Relaxed surfaces of HfB2 (P6/mmm)

Miller indices refer to the conventional cell with roughly a = 3.1 Å, c = 3.5 Å. A slab's termination, or an adsorbate's site, needn't be the most stable one. Unless it was free, the lattice is the bulk crystal's, which may come from another functional.

A (10-11) slab (14 B and 7 Hf atoms), relaxed in r2SCAN:
21
Lattice="3.1365 0 0 1.5682 4.414 0 0 0 28.5601" pbc="T T F"
B 1.568 0.948 7.609
Hf 3.136 2.767 7.858
B 3.136 0.316 8.122
B 1.568 3.573 9.616
Hf 1.568 1.079 10.025
B 3.136 3.002 10.325
B 3.136 1.89 11.788
Hf 1.568 3.812 12.137
B 1.568 1.327 12.495
B 1.568 0.216 13.929
Hf 3.136 2.142 14.28
B 1.568 4.068 14.631
B 1.568 2.957 16.065
Hf 1.568 0.472 16.424
B 3.136 2.394 16.772
B 3.136 1.282 18.235
Hf 1.568 3.205 18.535
B 1.568 0.711 18.945
B 3.136 3.968 20.438
Hf 3.136 1.518 20.703
B 1.568 3.336 20.951

A (11-22) slab (20 B and 10 Hf atoms), relaxed in r2SCAN:
30
Lattice="4.6843 0 0 0 5.4325 0 0 0 25.4833" pbc="T T F"
Hf 0.05 0 7.557
B 2.441 0.839 7.639
B 2.441 4.593 7.639
B 1.303 1.803 8.585
Hf 3.644 2.716 8.62
B 1.303 3.629 8.585
B 0.261 0.901 9.825
B 0.261 4.532 9.825
Hf 2.592 0 9.899
B 3.876 1.814 10.966
Hf 1.533 2.716 10.968
B 3.876 3.618 10.966
Hf 0.478 0 12.184
B 2.83 0.906 12.169
B 2.83 4.526 12.169
B 1.773 1.81 13.315
Hf 4.124 2.716 13.299
B 1.773 3.622 13.315
Hf 3.07 0 14.516
B 0.727 0.902 14.517
B 0.727 4.531 14.517
Hf 2.011 2.716 15.585
B 4.342 1.815 15.659
B 4.342 3.617 15.659
Hf 0.959 0 16.864
B 3.3 0.913 16.899
B 3.3 4.52 16.899
B 2.162 1.877 17.844
B 2.162 3.555 17.844
Hf 4.553 2.716 17.926

A (10-12) slab (20 B and 10 Hf atoms), relaxed in r2SCAN with the first 12 atoms held:
30
Lattice="3.1365 0 0 0 6.4512 0 0 0 29.1613" pbc="T T F"
B 0 6.216 11.895
B 1.568 5.454 12.383
Hf 1.568 1.466 12.872
B 1.568 3.929 13.36
B 0 3.166 13.848
Hf 0 5.63 14.336
B 0 1.641 14.825
B 1.568 0.879 15.313
Hf 1.568 3.342 15.801
B 1.568 5.805 16.29
B 0 5.043 16.778
Hf 0 1.055 17.266
B 1.568 0.259 7.754
B 0 5.957 8.095
Hf 0 1.88 8.439
B 0 4.371 8.946
B 1.568 3.604 9.391
Hf 1.568 6.022 9.985
B 1.568 2.07 10.404
B 0 1.299 10.895
Hf 0 3.75 11.401
B 0 3.518 17.768
B 1.568 2.759 18.257
Hf 1.568 5.22 18.699
B 1.568 1.234 19.25
B 0 0.46 19.713
Hf 0 2.934 20.213
B 0 5.344 20.735
B 1.568 4.655 21.049
Hf 1.568 0.537 21.57

A (0001) slab (8 B and 4 Hf atoms), relaxed in r2SCAN with the first 6 atoms held:
12
Lattice="3.1365 0 0 -1.5682 2.7163 0 0 0 27.1776" pbc="T T F"
B 1.568 0.905 10.979
B 0 1.811 10.979
Hf 0 0 12.719
B 1.568 0.905 14.459
B 0 1.811 14.459
Hf 0 0 16.198
B 1.568 0.905 7.585
B 0 1.811 7.585
Hf 0 0 9.199
B 1.568 0.905 17.947
B 0 1.811 17.947
Hf 0 0 19.627
